Relaxed structures from a DFT study of NH3 adsorbed on bare Cu(111)

They can include metastable forms and reference structures, such as a clean host or a free molecule. Learned potentials proposed many of the starting structures, and made any amorphous part.

A slab (Cu64H3N), relaxed in r2SCAN+rVV10 with the first 32 atoms held:
68
Lattice="10.07 0 0 -5.035 8.7209 0 0 0 23" pbc="T T F"
Cu 0 1.454 5
Cu 2.518 1.454 5
Cu 5.035 1.454 5
Cu 7.553 1.454 5
Cu -1.259 3.634 5
Cu 1.259 3.634 5
Cu 3.776 3.634 5
Cu 6.294 3.634 5
Cu -2.518 5.814 5
Cu 0 5.814 5
Cu 2.518 5.814 5
Cu 5.035 5.814 5
Cu -3.776 7.994 5
Cu -1.259 7.994 5
Cu 1.259 7.994 5
Cu 3.776 7.994 5
Cu 1.259 0.727 7.056
Cu 3.776 0.727 7.056
Cu 6.294 0.727 7.056
Cu 8.811 0.727 7.056
Cu 0 2.907 7.056
Cu 2.518 2.907 7.056
Cu 5.035 2.907 7.056
Cu 7.553 2.907 7.056
Cu -1.259 5.087 7.056
Cu 1.259 5.087 7.056
Cu 3.776 5.087 7.056
Cu 6.294 5.087 7.056
Cu -2.518 7.267 7.056
Cu 0 7.267 7.056
Cu 2.518 7.267 7.056
Cu 5.035 7.267 7.056
Cu 2.478 0.02 9.089
Cu 4.999 0.021 9.092
Cu 7.52 0.021 9.091
Cu 10.034 0.021 9.096
Cu 1.222 2.199 9.09
Cu 3.74 2.2 9.098
Cu 6.258 2.201 9.1
Cu 8.777 2.198 9.091
Cu -0.037 4.401 9.127
Cu 2.482 4.381 9.091
Cu 4.999 4.382 9.098
Cu 7.516 4.381 9.092
Cu -1.278 6.551 9.127
Cu 1.205 6.553 9.127
Cu 3.742 6.563 9.09
Cu 6.257 6.564 9.089
Cu -0.044 1.478 11.129
Cu 2.471 1.478 11.133
Cu 4.989 1.483 11.134
Cu 7.509 1.479 11.136
Cu -1.319 3.639 11.105
Cu 1.23 3.639 11.106
Cu 3.735 3.658 11.131
Cu 6.245 3.659 11.134
Cu -2.588 5.836 11.106
Cu 2.499 5.837 11.105
Cu 4.99 5.841 11.133
Cu -3.822 8.021 11.126
Cu -1.313 8.045 11.105
Cu 1.223 8.043 11.105
Cu 3.733 8.02 11.129
Cu -0.043 5.839 11.284
N -0.051 5.843 13.365
H -0.831 5.302 13.723
H 0.807 5.441 13.73
H -0.132 6.79 13.722

A slab (Cu64H3N), relaxed in rev-vdW-DF2 with the first 32 atoms held:
68
Lattice="10.204 0 0 -5.102 8.8369 0 0 0 23.3059" pbc="T T F"
Cu 0 1.473 5.066
Cu 2.551 1.473 5.066
Cu 5.102 1.473 5.066
Cu 7.653 1.473 5.066
Cu -1.276 3.682 5.066
Cu 1.276 3.682 5.066
Cu 3.826 3.682 5.066
Cu 6.378 3.682 5.066
Cu -2.551 5.891 5.066
Cu 0 5.891 5.066
Cu 2.551 5.891 5.066
Cu 5.102 5.891 5.066
Cu -3.826 8.1 5.066
Cu -1.276 8.1 5.066
Cu 1.276 8.1 5.066
Cu 3.826 8.1 5.066
Cu 1.276 0.737 7.15
Cu 3.826 0.737 7.15
Cu 6.378 0.737 7.15
Cu 8.928 0.737 7.15
Cu 0 2.946 7.15
Cu 2.551 2.946 7.15
Cu 5.102 2.946 7.15
Cu 7.653 2.946 7.15
Cu -1.276 5.155 7.15
Cu 1.276 5.155 7.15
Cu 3.826 5.155 7.15
Cu 6.378 5.155 7.15
Cu -2.551 7.364 7.15
Cu 0 7.364 7.15
Cu 2.552 7.364 7.15
Cu 5.102 7.364 7.15
Cu 2.515 0.018 9.207
Cu 5.069 0.019 9.21
Cu 7.624 0.019 9.209
Cu 10.171 0.019 9.215
Cu 1.241 2.226 9.207
Cu 3.793 2.228 9.216
Cu 6.345 2.228 9.218
Cu 8.897 2.225 9.209
Cu 2.519 4.437 9.209
Cu 5.069 4.438 9.216
Cu 7.62 4.437 9.21
Cu -0.034 4.458 9.246
Cu -1.29 6.636 9.246
Cu 1.224 6.637 9.246
Cu 3.795 6.649 9.208
Cu 6.344 6.649 9.207
Cu -0.039 1.494 11.277
Cu 2.51 1.495 11.281
Cu 5.062 1.5 11.282
Cu 7.614 1.495 11.283
Cu -1.331 3.684 11.252
Cu 1.252 3.683 11.251
Cu 3.791 3.703 11.279
Cu 6.334 3.704 11.282
Cu -2.617 5.91 11.252
Cu 2.539 5.911 11.252
Cu 5.063 5.916 11.281
Cu -3.867 8.124 11.274
Cu -1.324 8.148 11.253
Cu 1.246 8.147 11.251
Cu 3.789 8.123 11.277
Cu -0.037 5.912 11.436
N -0.037 5.912 13.539
H 0.77 5.397 13.904
H -0.887 5.469 13.902
H 0.004 6.868 13.903

A slab (Cu64H3N), relaxed in vdW-DF2 with the first 32 atoms held:
68
Lattice="10.6168 0 0 -5.3084 9.1944 0 0 0 24.2489" pbc="T T F"
Cu 0 1.533 5.271
Cu 2.655 1.533 5.271
Cu 5.308 1.533 5.271
Cu 7.963 1.533 5.271
Cu -1.327 3.831 5.271
Cu 1.327 3.831 5.271
Cu 3.981 3.831 5.271
Cu 6.636 3.831 5.271
Cu -2.655 6.13 5.271
Cu 0 6.13 5.271
Cu 2.655 6.13 5.271
Cu 5.308 6.13 5.271
Cu -3.981 8.428 5.271
Cu -1.327 8.428 5.271
Cu 1.327 8.428 5.271
Cu 3.981 8.428 5.271
Cu 1.327 0.766 7.439
Cu 3.981 0.766 7.439
Cu 6.636 0.766 7.439
Cu 9.289 0.766 7.439
Cu 0 3.065 7.439
Cu 2.655 3.065 7.439
Cu 5.308 3.065 7.439
Cu 7.963 3.065 7.439
Cu -1.327 5.363 7.439
Cu 1.327 5.363 7.439
Cu 3.981 5.363 7.439
Cu 6.636 5.363 7.439
Cu -2.655 7.662 7.439
Cu 0 7.662 7.439
Cu 2.655 7.662 7.439
Cu 5.308 7.662 7.439
Cu 2.627 0.012 9.575
Cu 5.285 0.013 9.579
Cu 7.944 0.013 9.576
Cu 10.593 0.014 9.587
Cu 1.302 2.309 9.575
Cu 3.957 2.312 9.586
Cu 6.612 2.312 9.588
Cu 9.269 2.309 9.577
Cu -0.025 4.636 9.628
Cu 2.632 4.611 9.578
Cu 5.285 4.612 9.586
Cu 7.94 4.61 9.579
Cu -1.33 6.898 9.625
Cu 1.281 6.898 9.627
Cu 3.959 6.912 9.576
Cu 6.61 6.913 9.575
Cu -0.022 1.543 11.742
Cu 2.629 1.545 11.745
Cu 7.941 1.545 11.744
Cu 5.284 1.552 11.745
Cu -1.371 3.818 11.712
Cu 1.325 3.815 11.708
Cu 3.963 3.842 11.744
Cu 6.606 3.843 11.745
Cu -2.714 6.138 11.709
Cu 2.666 6.139 11.711
Cu 5.285 6.145 11.746
Cu -4.006 8.443 11.739
Cu 3.961 8.442 11.742
Cu -1.363 8.474 11.711
Cu 1.317 8.473 11.709
Cu -0.022 6.142 11.912
N -0.027 6.146 14.125
H 0.441 5.319 14.492
H -0.979 6.154 14.488
H 0.455 6.967 14.489

A slab (Cu64H3N), relaxed in RPBE with the first 32 atoms held:
68
Lattice="10.3882 0 0 -5.1941 8.9965 0 0 0 23.7268" pbc="T T F"
Cu 0 1.5 5.158
Cu 2.598 1.5 5.158
Cu 5.194 1.5 5.158
Cu 7.792 1.5 5.158
Cu -1.299 3.749 5.158
Cu 1.299 3.749 5.158
Cu 3.895 3.749 5.158
Cu 6.493 3.749 5.158
Cu -2.598 5.998 5.158
Cu 0 5.998 5.158
Cu 2.598 5.998 5.158
Cu 5.194 5.998 5.158
Cu -3.895 8.247 5.158
Cu -1.299 8.247 5.158
Cu 1.299 8.247 5.158
Cu 3.895 8.247 5.158
Cu 1.299 0.75 7.279
Cu 3.895 0.75 7.279
Cu 6.493 0.75 7.279
Cu 9.089 0.75 7.279
Cu 0 2.999 7.279
Cu 2.598 2.999 7.279
Cu 5.194 2.999 7.279
Cu 7.792 2.999 7.279
Cu -1.299 5.248 7.279
Cu 1.299 5.248 7.279
Cu 3.895 5.248 7.279
Cu 6.493 5.248 7.279
Cu -2.598 7.497 7.279
Cu 0 7.497 7.279
Cu 2.598 7.497 7.279
Cu 5.194 7.497 7.279
Cu 2.56 0.019 9.37
Cu 5.16 0.02 9.372
Cu 7.76 0.02 9.371
Cu 10.353 0.02 9.377
Cu 1.263 2.267 9.37
Cu 3.86 2.268 9.379
Cu 6.458 2.269 9.38
Cu 9.057 2.267 9.372
Cu -0.036 4.541 9.414
Cu 2.563 4.518 9.372
Cu 5.16 4.519 9.378
Cu 7.757 4.518 9.373
Cu -1.314 6.756 9.415
Cu 1.243 6.757 9.414
Cu 3.862 6.769 9.371
Cu 6.457 6.77 9.37
Cu -1.357 3.752 11.448
Cu 1.273 3.75 11.447
Cu -2.667 6.017 11.447
Cu 2.582 6.018 11.448
Cu -1.35 8.297 11.448
Cu 1.267 8.296 11.446
Cu -0.041 1.522 11.471
Cu 2.554 1.523 11.474
Cu 5.152 1.528 11.476
Cu 7.75 1.523 11.476
Cu 3.858 3.77 11.473
Cu 6.447 3.771 11.476
Cu 5.152 6.023 11.474
Cu -3.939 8.272 11.468
Cu 3.856 8.271 11.47
Cu -0.04 6.021 11.664
N -0.044 6.024 13.849
H 0.681 5.407 14.22
H -0.942 5.704 14.216
H 0.127 6.962 14.216
